Hexagonal Cu3PBi from first principles

Cu3PBi was derived from Mg3PBi (P-6m2; itself a randomly generated crystal) by replacing Mg by Cu.

Method
We optimised the atoms and lattice with plane-wave PBEsol in VASP, keeping the symmetry. For comparison we relaxed it with the machine-learned potential PET-MAD-S 1.6.

Computing times, on virtual CPUs of a shared server
Method | k-points | One run
PBEsol (VASP) | 9×9×5 | not given
r2SCAN (GPAW) | 9×9×5 | 2.7 min on 2 CPUs
PET-MAD-S 1.6 | n/a | under 1 s on 1 CPU
One run is the wall time to compute the 5-atom cell from scratch, at fixed geometry with those k-points, plus any analysis of its bands, orbitals and charges, which differs between methods.

A machine-learned potential finds that this structure, once disturbed, distorts and gains at least 159 meV per atom. The density of states is a broadened average over interpolated bands, and can be 20% or more from the value at the Fermi level itself. The formation energy's elemental references include orthorhombic P.

Structure
The crystal is hexagonal (P-6m2). Its primitive cell in POSCAR format:
Cu3PBi
1.0
-1.9726 0 -3.4167
3.9452 0 0
0 -7.045 0
Cu P Bi
3 1 1
Direct
0.3333 0.6667 0.1917
0.6667 0.3333 0.5
0.3333 0.6667 0.8083
0.3333 0.6667 0.5
0 0 0

Stability
At 0 K, PBEsol finds it unstable, with imaginary vibration at the zone centre (down to 76i cm⁻¹). In PBEsol it is unstable against its elements.

Properties
Property | Method and value
Formation energy (eV/atom) | PBEsol gives 0.293, PET-MAD-S 1.6 gives 0.265
Volume per atom (Å³) | PBEsol gives 18.99, PET-MAD-S 1.6 gives 19.35
Density of states at E_F (states/eV per atom) | PBEsol gives 0.66
Highest phonon at Γ (cm⁻¹) | PBEsol gives 429, PET-MAD-S 1.6 gives 444

It has no band gap in PBEsol, and the states at the Fermi level are mainly Cu d and Bi p. Local-orbital PBEsol in the program SIESTA disagrees on the formation energy, giving 0.463 eV/atom.